Relaxed structures: C2/m TaSb2(20-1) on I4/mmm K2MgH4(001)

5 cells of TaSb2(20-1) on 8 of K2MgH4(001), with [132] along [2-10]; the film is strained by −1.4% and −2.9% in the plane and +1.6% along its normal. The learned potential PET-MAD placed the film on the substrate, for up to three pairs of terminations. DFT then relaxed up to 6 Å on each side of the interface, with the rest of the substrate held and the rest of the film rigid, and the same atoms of each slab alone.

The interface (96 H, 48 K, 24 Mg, 60 Sb and 30 Ta atoms), relaxed in r2SCAN+rVV10:
258
Lattice="3.9862 7.9723 0 -11.9585 7.9723 0 0 0 48" pbc="T T F"
K -1.996 1.988 7.021
H -3.993 3.982 6.985
H -0.007 3.982 6.985
K -5.982 5.974 7.021
K -1.996 5.974 7.021
K 1.99 5.974 7.021
H -7.979 7.968 6.985
H -3.993 7.968 6.985
H -0.007 7.968 6.985
H 3.979 7.968 6.985
K -9.968 9.96 7.021
K -5.982 9.96 7.021
K -1.996 9.96 7.021
H -7.979 11.954 6.985
H -3.993 11.954 6.985
K -5.982 13.947 7.021
Mg -0.001 0 8.959
H 0.003 1.993 8.979
H -5.982 3.99 8.975
Mg -3.987 3.986 8.959
H -1.995 3.99 8.975
Mg -0.001 3.986 8.959
H 1.991 3.99 8.975
H -7.969 5.979 8.979
H -3.983 5.979 8.979
H 0.003 5.979 8.979
H -9.968 7.976 8.975
Mg -7.973 7.973 8.959
H -5.982 7.976 8.975
Mg -3.987 7.973 8.959
H -1.995 7.976 8.975
Mg -0.001 7.973 8.959
H 1.991 7.976 8.975
H -7.969 9.966 8.979
H -3.983 9.966 8.979
H 0.003 9.966 8.979
Mg -7.973 11.959 8.959
H -5.982 11.963 8.975
Mg -3.987 11.959 8.959
H -7.969 13.952 8.979
K -1.999 1.989 10.895
K -5.986 5.975 10.895
K -1.999 5.975 10.895
K 1.987 5.975 10.895
K -9.972 9.961 10.895
K -5.986 9.961 10.895
K -1.999 9.961 10.895
K -5.986 13.947 10.895
H -3.989 3.985 10.963
H -0.003 3.985 10.963
H -7.975 7.971 10.963
H -3.989 7.971 10.963
H -0.003 7.971 10.963
H 3.983 7.971 10.963
H -7.975 11.957 10.963
H -3.989 11.957 10.963
K 0 0 13.715
H -1.993 1.993 13.665
K -3.986 3.986 13.715
K 0 3.986 13.715
H -5.979 5.979 13.665
H -1.993 5.979 13.665
H 1.993 5.979 13.665
K -7.972 7.972 13.715
K -3.986 7.972 13.715
K 0 7.972 13.715
H -9.965 9.965 13.665
H -5.979 9.965 13.665
H -1.993 9.965 13.665
K -7.972 11.959 13.715
K -3.986 11.959 13.715
H -5.979 13.952 13.665
Mg -1.993 1.993 15.664
H 0 1.993 15.664
H -5.979 3.986 15.664
H -1.993 3.986 15.664
H 1.993 3.986 15.664
H -7.972 5.979 15.664
Mg -5.979 5.979 15.664
H -3.986 5.979 15.664
Mg -1.993 5.979 15.664
H 0 5.979 15.664
Mg 1.993 5.979 15.664
H -9.965 7.972 15.664
H -5.979 7.972 15.664
H -1.993 7.972 15.664
H 1.993 7.972 15.664
Mg -9.965 9.965 15.664
H -7.972 9.965 15.664
Mg -5.979 9.965 15.664
H -3.986 9.965 15.664
Mg -1.993 9.965 15.664
H 0 9.965 15.664
H -5.979 11.959 15.664
H -7.972 13.952 15.664
Mg -5.979 13.952 15.664
K 0 0 17.613
K -3.986 3.986 17.613
K 0 3.986 17.613
K -7.972 7.972 17.613
K -3.986 7.972 17.613
K 0 7.972 17.613
K -7.972 11.959 17.613
K -3.986 11.959 17.613
H -1.993 1.993 17.663
H -5.979 5.979 17.663
H -1.993 5.979 17.663
H 1.993 5.979 17.663
H -9.965 9.965 17.663
H -5.979 9.965 17.663
H -1.993 9.965 17.663
H -5.979 13.952 17.663
H -0.007 3.993 20.345
H -11.948 7.971 20.338
K -2.006 2.006 20.407
H -4.002 4 20.371
K -5.974 5.983 20.434
K -2.007 5.988 20.422
K 1.991 5.982 20.403
H -7.959 7.97 20.369
H -3.992 7.98 20.382
H -0.015 7.981 20.353
K -9.952 9.968 20.408
K -5.973 9.97 20.432
K -2 9.975 20.433
H -7.956 11.959 20.356
H -3.983 11.967 20.385
K -5.969 13.949 20.421
H 0 1.993 22.317
H -1.996 3.99 22.339
Mg 0.006 3.993 22.33
H 1.995 3.99 22.31
H 0.006 5.987 22.332
H -9.959 7.974 22.343
Mg 0.001 7.98 22.348
H 1.994 7.977 22.313
Mg 3.983 7.971 22.319
H -0.001 9.972 22.343
H -7.976 13.962 22.331
H -5.982 3.997 22.378
Mg -3.992 3.993 22.377
H -7.966 5.99 22.378
H -3.99 5.985 22.372
Mg -7.963 7.973 22.364
H -5.979 7.977 22.376
Mg -3.987 7.976 22.382
H -1.994 7.978 22.36
H -7.967 9.966 22.352
H -3.993 9.976 22.38
Mg -7.976 11.97 22.355
H -5.978 11.974 22.367
Mg -3.984 11.974 22.38
H -0.008 0.014 24.28
K -1.996 1.988 24.279
H 0.019 3.986 24.277
K -1.931 5.971 24.33
H -3.981 7.975 24.348
H 0.032 7.981 24.315
K -9.988 9.959 24.289
H -8.008 11.975 24.308
H -3.983 3.97 24.354
K -5.954 5.991 24.417
K 2.007 5.979 24.351
H -7.974 7.984 24.351
K -6.006 10.011 24.358
K -2.014 9.972 24.372
H -3.983 11.975 24.352
K -5.997 13.981 24.376
Sb -1.479 2.816 27.68
Sb -3.098 6.01 27.67
Sb -8.314 7.399 27.726
Sb -4.676 9.185 27.668
Sb -6.284 12.361 27.656
Sb -7.885 15.557 27.663
Sb 0.428 5.786 27.752
Sb -1.154 8.965 27.752
Sb -9.92 10.578 27.766
Sb -2.752 12.168 27.753
Ta -4.08 3.512 28.701
Ta -5.671 6.702 28.709
Ta 1.495 8.299 28.701
Ta -7.265 9.895 28.71
Ta -8.869 13.08 28.709
Ta 0 1.562 29.825
Ta -1.595 4.759 29.82
Ta -3.189 7.948 29.826
Ta -4.783 11.139 29.822
Ta -6.383 14.32 29.819
Sb -7.705 5.702 30.35
Sb 1.062 4.098 30.366
Sb -0.528 7.289 30.364
Sb -9.298 8.88 30.355
Sb -2.12 10.481 30.354
Sb -2.616 2.256 30.813
Sb -4.208 5.442 30.815
Sb 2.963 7.037 30.812
Sb -5.799 8.635 30.815
Sb -7.399 11.822 30.817
Sb -0.15 1.497 32.785
Sb -1.745 4.686 32.785
Sb -3.339 7.875 32.785
Sb -4.934 11.064 32.785
Sb -6.528 14.253 32.785
Sb 1.751 4.418 33.102
Sb -7.018 6.013 33.102
Sb 0.157 7.607 33.102
Sb -8.613 9.202 33.102
Sb -1.437 10.796 33.102
Ta -2.768 2.167 33.754
Ta -4.363 5.356 33.754
Ta 2.812 6.951 33.754
Ta -5.957 8.545 33.754
Ta -7.552 11.734 33.754
Ta -0.227 3.451 34.935
Ta -1.822 6.64 34.935
Ta -10.591 8.234 34.935
Ta -3.416 9.829 34.935
Ta -5.011 13.018 34.935
Sb -6.341 4.381 35.584
Sb 0.835 5.975 35.584
Sb -7.935 7.57 35.584
Sb -0.76 9.164 35.584
Sb -9.529 10.759 35.584
Sb -1.25 0.932 35.908
Sb -2.844 4.121 35.908
Sb -4.438 7.31 35.908
Sb -6.033 10.499 35.908
Sb -7.627 13.688 35.908
Sb -0.369 3.37 37.848
Sb -1.964 6.559 37.848
Sb -10.734 8.154 37.848
Sb -3.558 9.748 37.848
Sb -5.153 12.937 37.848
Sb -5.639 4.719 38.284
Sb 1.536 6.313 38.284
Sb -7.233 7.908 38.284
Sb -0.058 9.502 38.284
Sb -8.828 11.097 38.284
Ta -2.983 4.053 38.839
Ta -4.577 7.242 38.839
Ta 2.598 8.837 38.839
Ta -6.172 10.431 38.839
Ta -7.766 13.62 38.839
Ta -0.502 5.297 39.929
Ta -9.272 6.891 39.929
Ta -2.097 8.486 39.929
Ta -10.866 10.08 39.929
Ta -3.691 11.675 39.929
Sb 2.186 4.642 40.826
Sb -6.583 6.236 40.826
Sb 0.592 7.831 40.826
Sb -8.178 9.425 40.826
Sb -1.003 11.02 40.826
Sb -1.439 2.831 41.086
Sb -3.034 6.02 41.086
Sb -4.628 9.209 41.086
Sb -6.223 12.398 41.086
Sb -7.817 15.587 41.086

The strained slab of C2/m TaSb2(20-1) alone (60 Sb and 30 Ta atoms), relaxed in r2SCAN+rVV10:
90
Lattice="3.9862 7.9723 0 -11.9585 7.9723 0 0 0 26.88" pbc="T T F"
Sb -1.462 2.844 6.746
Sb -3.057 6.033 6.746
Sb -4.651 9.222 6.746
Sb -6.246 12.411 6.746
Sb -7.84 15.6 6.746
Sb 0.445 5.812 6.854
Sb -8.325 7.407 6.854
Sb -1.15 9.001 6.854
Sb -9.919 10.596 6.854
Sb -2.744 12.19 6.854
Ta -4.053 3.547 7.791
Ta -5.647 6.736 7.791
Ta 1.528 8.33 7.791
Ta -7.241 9.925 7.791
Ta -8.836 13.114 7.791
Ta 0.014 1.593 8.922
Ta -1.58 4.782 8.922
Ta -3.175 7.971 8.922
Ta -4.769 11.16 8.922
Ta -6.364 14.349 8.922
Sb 1.089 4.131 9.452
Sb -7.68 5.726 9.452
Sb -0.505 7.32 9.452
Sb -9.275 8.915 9.452
Sb -2.1 10.509 9.452
Sb -2.596 2.283 9.907
Sb -4.19 5.472 9.907
Sb 2.985 7.066 9.907
Sb -5.785 8.661 9.907
Sb -7.379 11.85 9.907
Sb -0.126 1.526 11.881
Sb -1.72 4.715 11.881
Sb -3.315 7.904 11.881
Sb -4.909 11.093 11.881
Sb -6.504 14.282 11.881
Sb 1.776 4.447 12.198
Sb -6.993 6.041 12.198
Sb 0.182 7.636 12.198
Sb -8.588 9.23 12.198
Sb -1.413 10.825 12.198
Ta -2.744 2.196 12.849
Ta -4.338 5.385 12.849
Ta 2.837 6.979 12.849
Ta -5.933 8.574 12.849
Ta -7.527 11.763 12.849
Ta -0.202 3.48 14.031
Ta -1.797 6.669 14.031
Ta -10.566 8.263 14.031
Ta -3.391 9.857 14.031
Ta -4.986 13.046 14.031
Sb -6.316 4.41 14.68
Sb 0.859 6.004 14.68
Sb -7.91 7.598 14.68
Sb -0.735 9.193 14.68
Sb -9.505 10.787 14.68
Sb -1.225 0.961 15.004
Sb -2.819 4.15 15.004
Sb -4.414 7.339 15.004
Sb -6.008 10.528 15.004
Sb -7.603 13.717 15.004
Sb -0.345 3.399 16.943
Sb -1.939 6.588 16.943
Sb -10.709 8.182 16.943
Sb -3.534 9.777 16.943
Sb -5.128 12.966 16.943
Sb -5.614 4.747 17.38
Sb 1.561 6.342 17.38
Sb -7.209 7.936 17.38
Sb -0.033 9.531 17.38
Sb -8.803 11.125 17.38
Ta -2.958 4.082 17.935
Ta -4.552 7.271 17.935
Ta 2.623 8.865 17.935
Ta -6.147 10.46 17.935
Ta -7.741 13.649 17.935
Ta -0.477 5.325 19.025
Ta -9.247 6.92 19.025
Ta -2.072 8.514 19.025
Ta -10.841 10.109 19.025
Ta -3.666 11.703 19.025
Sb 2.211 4.67 19.922
Sb -6.559 6.265 19.922
Sb 0.616 7.859 19.922
Sb -8.153 9.454 19.922
Sb -0.978 11.048 19.922
Sb -1.414 2.86 20.182
Sb -3.009 6.048 20.182
Sb -4.603 9.238 20.182
Sb -6.198 12.426 20.182
Sb -7.792 15.615 20.182
